Relaxed crystal structures

NaHgSb (P63/mmc), relaxed in HSEsol:
{"group": "P6_3/mmc", "cell": {"a": 4.743, "c": 8.762}, "sites": [["Na", "2a", 0, 0, 0], ["Hg", "2c", "1/3", "2/3", 0.25], ["Sb", "2d", "1/3", "2/3", 0.75]]}

NaZnSb (P-6m2), relaxed in HSEsol:
{"group": "P-6m2", "cell": {"a": 4.425, "c": 4.791}, "sites": [["Na", "1a", 0, 0, 0], ["Zn", "1d", "1/3", "2/3", 0.5], ["Sb", "1f", "2/3", "1/3", 0.5]]}

NaZnAlSb2 (I-4m2), relaxed in HSEsol:
{"group": "I-4m2", "cell": {"a": 4.205, "c": 14.873}, "sites": [["Na", "2a", 0, 0, 0], ["Zn", "2c", 0, 0.5, 0.25], ["Al", "2d", 0, 0.5, 0.75], ["Sb", "4e", 0, 0, 0.3654]]}

NaMgSb (P63/mmc), relaxed in HSEsol:
{"group": "P6_3/mmc", "cell": {"a": 4.836, "c": 7.454}, "sites": [["Na", "2a", 0, 0, 0], ["Mg", "2c", "1/3", "2/3", 0.25], ["Sb", "2d", "1/3", "2/3", 0.75]]}
